Relaxed structures: Pm-3m Na3OCl(110) on P-3m1 TiS2(0001)

4 cells of Na3OCl(110) on 11 of TiS2(0001), with [001] along [5-4-10]; the film is strained by +3.1% and −3.3% in the plane and +0.5% along its normal. The learned potential PET-MAD placed the film on the substrate, for up to three pairs of terminations. DFT then relaxed up to 6 Å on each side of the interface, with the rest of the substrate held and the rest of the film rigid, and the same atoms of each slab alone.

The interface (24 Cl, 72 Na, 24 O, 88 S and 44 Ti atoms), relaxed in r2SCAN+rVV10:
252
Lattice="-1.7061 8.8651 0 -11.9426 -2.955 0 0 0 53.76" pbc="T T F"
S -10.238 -1.976 6.796
S -11.944 0.979 6.796
S -8.532 0.979 6.796
S -5.12 0.979 6.796
S -1.708 0.979 6.796
S -10.238 3.934 6.796
S -6.826 3.934 6.796
S -3.414 3.934 6.796
S -8.532 6.889 6.796
S -5.12 6.889 6.796
S -1.708 6.889 6.796
Ti -10.242 -0.013 8.207
Ti -6.829 -0.013 8.207
Ti -3.417 -0.013 8.207
Ti -11.947 2.942 8.207
Ti -8.535 2.942 8.207
Ti -5.123 2.942 8.207
Ti -1.711 2.942 8.207
Ti -10.242 5.897 8.207
Ti -6.829 5.897 8.207
Ti -3.417 5.897 8.207
Ti -1.711 8.852 8.207
S -11.944 -0.99 9.611
S -8.532 -0.99 9.611
S -5.12 -0.99 9.611
S -10.238 1.965 9.611
S -6.826 1.965 9.611
S -3.414 1.965 9.611
S -11.944 4.92 9.611
S -8.532 4.92 9.611
S -5.12 4.92 9.611
S -1.708 4.92 9.611
S -3.414 7.875 9.611
S -10.236 -1.97 12.521
S -11.943 0.985 12.521
S -8.53 0.985 12.521
S -5.118 0.985 12.521
S -1.706 0.985 12.521
S -10.236 3.94 12.521
S -6.824 3.94 12.521
S -3.412 3.94 12.521
S -8.53 6.895 12.521
S -5.118 6.895 12.521
S -1.706 6.895 12.521
Ti -10.236 0 13.928
Ti -6.824 0 13.928
Ti -3.412 0 13.928
Ti 0 0 13.928
Ti -11.943 2.955 13.928
Ti -8.53 2.955 13.928
Ti -5.118 2.955 13.928
Ti -1.706 2.955 13.928
Ti -10.236 5.91 13.928
Ti -6.824 5.91 13.928
Ti -3.412 5.91 13.928
S -11.943 -0.985 15.335
S -8.53 -0.985 15.335
S -5.118 -0.985 15.335
S -10.236 1.97 15.335
S -6.824 1.97 15.335
S -3.412 1.97 15.335
S -11.943 4.925 15.335
S -8.53 4.925 15.335
S -5.118 4.925 15.335
S -1.706 4.925 15.335
S -3.412 7.88 15.335
S -10.236 -1.97 18.245
S -11.943 0.985 18.245
S -8.53 0.985 18.245
S -5.118 0.985 18.245
S -1.706 0.985 18.245
S -10.236 3.94 18.245
S -6.824 3.94 18.245
S -3.412 3.94 18.245
S -8.53 6.895 18.245
S -5.118 6.895 18.245
S -1.706 6.895 18.245
Ti -10.236 0 19.652
Ti -6.824 0 19.652
Ti -3.412 0 19.652
Ti 0 0 19.652
Ti -11.943 2.955 19.652
Ti -8.53 2.955 19.652
Ti -5.118 2.955 19.652
Ti -1.706 2.955 19.652
Ti -10.236 5.91 19.652
Ti -6.824 5.91 19.652
Ti -3.412 5.91 19.652
S -11.943 -0.985 21.059
S -8.53 -0.985 21.059
S -5.118 -0.985 21.059
S -10.236 1.97 21.059
S -6.824 1.97 21.059
S -3.412 1.97 21.059
S -11.943 4.925 21.059
S -8.53 4.925 21.059
S -5.118 4.925 21.059
S -1.706 4.925 21.059
S -3.412 7.88 21.059
S -10.234 -1.98 23.949
S -8.523 0.981 23.947
S -10.219 3.932 23.933
S -8.51 6.9 23.949
S -11.942 0.957 23.957
S -5.093 0.978 23.97
S -1.706 0.987 23.98
S -6.799 3.946 23.958
S -3.404 3.941 23.99
S -5.098 6.887 23.988
S -1.718 6.884 23.963
Ti -10.213 -0.021 25.339
Ti -6.832 0.018 25.342
Ti -11.934 2.932 25.303
Ti -8.513 2.966 25.343
Ti -10.212 5.909 25.324
Ti -6.827 5.906 25.346
Ti -1.713 8.852 25.343
Ti -3.393 -0.018 25.379
Ti -5.12 2.935 25.356
Ti -1.709 2.962 25.374
Ti -3.402 5.91 25.406
S -10.214 1.98 26.749
S -11.926 4.892 26.718
S -11.921 -1.01 26.801
S -8.526 -0.998 26.78
S -5.139 -0.971 26.785
S -6.839 1.962 26.784
S -3.396 1.965 26.808
S -8.53 4.929 26.785
S -5.13 4.909 26.812
S -1.673 4.914 26.809
S -3.396 7.874 26.825
Na -11.202 0.768 29.005
Na -5.098 2.427 29.05
Na -5.939 6.647 29.063
Na -11.924 5.468 29.299
Na -6.874 -0.367 29.642
Na -1.078 1.086 29.669
Na -7.865 4.042 29.674
Na -1.768 5.58 29.798
O -6.973 1.949 30.151
O -1.051 3.38 30.213
O -7.839 6.329 30.174
O -1.895 7.88 30.241
Cl -9.613 -0.994 30.476
Cl -3.732 0.382 30.453
Cl -10.542 3.356 30.451
Cl -4.477 4.839 30.507
Na -8.684 1.472 31.534
Na -2.713 2.929 31.603
Na -9.525 5.915 31.587
Na -3.609 7.392 31.566
Na -11.711 0.811 31.972
Na -5.761 2.31 31.972
Na -6.626 6.75 31.982
Na -12.661 5.226 32.087
Na -9.536 -1.011 33.338
Na -3.591 0.458 33.348
Na -10.385 3.419 33.325
Na -4.432 4.894 33.348
O -10.005 1.196 33.378
O -4.048 2.665 33.391
O -10.87 5.627 33.38
O -4.902 7.104 33.388
Cl -6.587 -0.259 33.565
Cl -0.619 1.228 33.594
Cl -7.442 4.18 33.566
Cl -1.463 5.664 33.57
Na -11.494 0.827 34.99
Na -8.51 1.566 34.988
Na -5.523 2.304 34.99
Na -2.538 3.043 34.988
Na -12.347 5.259 34.99
Na -9.363 5.998 34.988
Na -6.376 6.737 34.99
Na -3.391 7.476 34.988
Cl -9.579 -1.019 36.564
Na -6.6 -0.279 36.565
Cl -3.607 0.459 36.564
Na -0.628 1.199 36.565
O -7.017 1.937 36.563
Cl -10.432 3.414 36.564
O -1.046 3.414 36.563
Na -7.453 4.154 36.565
Cl -4.46 4.891 36.564
Na -1.482 5.631 36.565
O -7.87 6.369 36.563
O -1.899 7.847 36.563
Na -11.495 0.827 38.138
Na -8.508 1.565 38.141
Na -5.524 2.304 38.138
Na -2.537 3.043 38.141
Na -12.348 5.259 38.138
Na -9.361 5.998 38.141
Na -6.377 6.737 38.138
Na -3.39 7.476 38.141
Na -9.585 -1.017 39.715
Cl -6.593 -0.28 39.715
Na -3.614 0.46 39.715
O -10.003 1.198 39.714
Cl -0.622 1.198 39.715
O -4.032 2.675 39.714
Na -10.438 3.415 39.715
Cl -7.446 4.153 39.715
Na -4.467 4.893 39.715
O -10.856 5.63 39.714
Cl -1.475 5.63 39.715
O -4.885 7.108 39.714
Na -11.494 0.827 41.291
Na -8.51 1.566 41.289
Na -5.523 2.304 41.291
Na -2.538 3.043 41.289
Na -12.347 5.259 41.291
Na -9.363 5.998 41.289
Na -6.376 6.737 41.291
Na -3.391 7.476 41.289
Cl -9.598 -0.987 42.795
Cl -3.627 0.49 42.795
Cl -10.451 3.446 42.795
Cl -4.48 4.923 42.795
Na -6.576 -0.274 42.887
Na -0.605 1.203 42.887
O -7.033 1.937 42.888
O -1.062 3.415 42.888
Na -7.429 4.158 42.887
Na -1.458 5.636 42.887
O -7.887 6.37 42.888
O -1.915 7.847 42.888
Na -8.796 1.517 44.167
Na -2.825 2.995 44.167
Na -9.649 5.95 44.167
Na -3.678 7.427 44.167
Na -11.685 0.78 44.659
Na -5.713 2.258 44.659
Na -12.538 5.213 44.659
Na -6.566 6.69 44.659
Cl -6.613 -0.304 45.951
O -9.96 1.22 46.016
Cl -0.642 1.174 45.951
O -3.988 2.697 46.016
Cl -7.466 4.129 45.951
Cl -1.495 5.606 45.951
O -10.813 5.652 46.016
O -4.841 7.13 46.016
Na -9.831 -1.055 46.146
Na -3.86 0.422 46.146
Na -10.684 3.377 46.146
Na -4.713 4.855 46.146
Na -8.125 1.664 47.034
Na -2.154 3.141 47.034
Na -8.979 6.096 47.034
Na -3.007 7.574 47.034

The strained slab of Pm-3m Na3OCl(110) alone (24 Cl, 72 Na and 24 O atoms), relaxed in r2SCAN+rVV10:
120
Lattice="-1.7061 8.8651 0 -11.9426 -2.955 0 0 0 32" pbc="T T F"
Na -11.074 0.907 7.102
Na -5.093 2.392 7.118
Na -11.918 5.347 7.115
Na -5.957 6.816 7.1
Na -6.798 -0.324 7.987
Na -0.842 1.149 7.98
Na -7.666 4.104 7.982
Na -1.681 5.586 7.984
Cl -3.604 0.41 8.149
O -6.948 1.95 8.115
O -0.98 3.424 8.11
O -7.805 6.379 8.11
O -1.829 7.86 8.113
Cl -9.571 -1.054 8.157
Cl -10.429 3.367 8.151
Cl -4.453 4.857 8.156
Na -8.679 1.497 9.455
Na -2.704 2.99 9.464
Na -9.529 5.945 9.463
Na -3.56 7.407 9.454
Na -11.762 0.765 9.966
Na -5.803 2.25 9.978
Na -12.626 5.207 9.975
Na -6.642 6.674 9.965
Na -3.545 0.461 11.242
O -9.991 1.191 11.24
O -4.022 2.669 11.24
Na -10.371 3.416 11.242
O -10.846 5.624 11.24
O -4.873 7.101 11.239
Na -9.518 -1.016 11.251
Na -4.4 4.894 11.25
Cl -6.586 -0.257 11.354
Cl -0.613 1.227 11.361
Cl -7.437 4.182 11.362
Cl -1.468 5.652 11.354
Na -11.466 0.823 12.857
Na -8.482 1.562 12.854
Na -5.495 2.3 12.857
Na -2.511 3.039 12.854
Na -12.319 5.255 12.857
Na -9.335 5.994 12.854
Na -6.348 6.733 12.857
Na -3.364 7.472 12.854
Cl -9.551 -1.022 14.431
Na -6.572 -0.282 14.431
Cl -3.58 0.455 14.431
Na -0.601 1.195 14.431
O -6.99 1.933 14.43
Cl -10.404 3.41 14.431
O -1.018 3.41 14.43
Na -7.425 4.15 14.431
Cl -4.433 4.888 14.431
Na -1.454 5.628 14.431
O -7.843 6.365 14.43
O -1.871 7.843 14.43
Na -11.468 0.823 16.005
Na -8.481 1.562 16.007
Na -5.496 2.301 16.005
Na -2.509 3.039 16.007
Na -12.321 5.256 16.005
Na -9.334 5.994 16.007
Na -6.349 6.733 16.005
Na -3.362 7.472 16.007
Na -9.558 -1.021 17.581
Cl -6.566 -0.284 17.581
Na -3.586 0.456 17.581
O -9.976 1.194 17.58
Cl -0.594 1.194 17.581
O -4.004 2.671 17.58
Na -10.411 3.411 17.581
Cl -7.418 4.149 17.581
Na -4.44 4.889 17.581
O -10.828 5.627 17.58
Cl -1.447 5.626 17.581
O -4.857 7.104 17.58
Na -11.466 0.823 19.157
Na -8.482 1.562 19.155
Na -5.495 2.3 19.157
Na -2.511 3.039 19.155
Na -12.319 5.255 19.157
Na -9.335 5.994 19.155
Na -6.348 6.733 19.157
Na -3.364 7.472 19.155
Cl -9.57 -0.991 20.662
Cl -3.599 0.487 20.662
Cl -10.423 3.442 20.662
Cl -4.452 4.919 20.662
Na -6.548 -0.278 20.754
Na -0.577 1.2 20.754
O -7.006 1.933 20.754
O -1.035 3.411 20.754
Na -7.401 4.155 20.754
Na -1.43 5.632 20.754
O -7.859 6.366 20.754
O -1.888 7.843 20.754
Na -8.768 1.513 22.033
Na -2.797 2.991 22.033
Na -9.622 5.946 22.033
Na -3.65 7.423 22.033
Na -11.657 0.777 22.526
Na -5.686 2.254 22.526
Na -12.51 5.209 22.526
Na -6.539 6.687 22.526
Cl -6.586 -0.308 23.817
Cl -0.614 1.17 23.817
Cl -7.439 4.125 23.817
Cl -1.467 5.602 23.817
O -9.932 1.216 23.883
O -3.961 2.693 23.883
O -10.785 5.648 23.883
O -4.814 7.126 23.883
Na -9.804 -1.059 24.012
Na -3.832 0.419 24.012
Na -10.657 3.374 24.012
Na -4.686 4.851 24.012
Na -8.098 1.66 24.9
Na -2.127 3.137 24.9
Na -8.951 6.092 24.9
Na -2.98 7.57 24.9
